Relaxed surfaces of Hf3TiO8 (I-42m)

Miller indices refer to the conventional cell with roughly a = 5.0 Å, c = 10.5 Å. A slab's termination, or an adsorbate's site, needn't be the most stable one. Unless it was free, the lattice is the bulk crystal's, which may come from another functional.

A (001) slab (6 Hf, 16 O and 2 Ti atoms), relaxed in RPBE with the first 8 atoms held:
24
Lattice="5.0845 0 0 0 5.0845 0 0 0 24.8934" pbc="T T F"
Hf 2.542 0 11.107
Hf 0 2.542 11.107
O 4.037 1.047 12.065
O 1.047 4.037 12.065
O 1.403 1.403 12.829
O 3.682 3.682 12.829
Hf 0 0 13.772
Ti 2.542 2.542 13.772
O 1.224 1.224 7.516
O 3.86 3.86 7.516
Ti 0 0 8.238
Hf 2.542 2.542 8.508
O 3.946 1.139 9.223
O 1.139 3.946 9.223
O 1.523 1.523 10.21
O 3.562 3.562 10.21
O 3.701 1.384 14.671
O 1.384 3.701 14.671
O 1.089 1.089 15.555
O 3.996 3.996 15.555
Hf 2.542 0 16.452
Hf 0 2.542 16.452
O 3.737 1.348 17.391
O 1.348 3.737 17.391

A (001) slab with H added as an adsorbate (1 H, 6 Hf, 16 O and 2 Ti atoms, net moment 1 μB), relaxed in RPBE with the first 16 atoms held:
25
Lattice="5.0845 0 0 0 5.0845 0 0 0 24.8934" pbc="T T F"
O 3.737 1.348 6.253
O 1.348 3.737 6.253
Hf 2.542 0 7.192
Hf 0 2.542 7.192
O 1.089 1.089 8.089
O 3.996 3.996 8.089
O 3.701 1.384 8.972
O 1.384 3.701 8.972
Hf 0 0 9.872
Ti 2.542 2.542 9.872
O 1.403 1.403 10.815
O 3.682 3.682 10.815
O 4.037 1.047 11.579
O 1.047 4.037 11.579
Hf 2.542 0 12.536
Hf 0 2.542 12.536
O 1.25 1.252 13.448
O 3.497 3.492 13.542
O 3.582 0.897 14.352
O 0.915 3.6 14.355
Hf 2.243 2.243 15.102
Ti 4.482 4.484 15.237
O 0.958 0.985 16.237
O 3.441 3.394 16.285
H 0.733 1.219 17.15

A (001) slab with H added as an adsorbate (1 H, 6 Hf, 16 O and 2 Ti atoms, net moment 1 μB), relaxed in RPBE with the first 16 atoms held:
25
Lattice="5.0845 0 0 0 5.0845 0 0 0 24.8934" pbc="T T F"
O 3.737 1.348 6.253
O 1.348 3.737 6.253
Hf 2.542 0 7.192
Hf 0 2.542 7.192
O 1.089 1.089 8.089
O 3.996 3.996 8.089
O 3.701 1.384 8.972
O 1.384 3.701 8.972
Hf 0 0 9.872
Ti 2.542 2.542 9.872
O 1.403 1.403 10.815
O 3.682 3.682 10.815
O 4.037 1.047 11.579
O 1.047 4.037 11.579
Hf 2.542 0 12.536
Hf 0 2.542 12.536
O 1.713 1.713 13.4
O 3.822 3.822 13.472
O 4.245 1.475 14.436
O 1.474 4.243 14.435
Hf 2.714 2.713 15.049
Ti 0.351 0.349 15.432
O 1.577 1.577 16.217
O 4.021 4.026 16.251
H 3.994 4.008 17.219

A (001) slab with H added as an adsorbate (1 H, 6 Hf, 16 O and 2 Ti atoms, net moment 0.8 μB), relaxed in RPBE with the first 16 atoms held:
25
Lattice="5.0845 0 0 0 5.0845 0 0 0 24.8934" pbc="T T F"
O 1.224 1.224 6.266
O 3.86 3.86 6.266
Ti 0 0 6.988
Hf 2.542 2.542 7.258
O 3.946 1.139 7.973
O 1.139 3.946 7.973
O 1.523 1.523 8.96
O 3.562 3.562 8.96
Hf 2.542 0 9.857
Hf 0 2.542 9.857
O 4.037 1.047 10.815
O 1.047 4.037 10.815
O 1.403 1.403 11.579
O 3.682 3.682 11.579
Hf 0 0 12.522
Ti 2.542 2.542 12.522
O 1.435 3.881 13.468
O 3.626 1.219 13.61
O 0.997 1.145 14.363
O 3.979 3.854 14.368
Hf 2.444 4.994 15.015
Hf 4.731 2.261 15.25
O 3.488 1.148 16.3
O 1.183 3.6 16.251
H 1.451 3.429 17.17
